Relaxed crystal structures

Cs2LiAl3F12 (R-3m), relaxed in PBE:
{"group": "R-3m", "cell": {"a": 7.099, "c": 17.847}, "sites": [["Cs", "6c", 0, 0, 0.3725], ["Li", "3a", 0, 0, 0], ["Al", "9d", 0.5, 0, 0.5], ["F", "18h", 0.1254, 0.8746, 0.1813], ["F", "18h", 0.14, 0.86, 0.931]]}
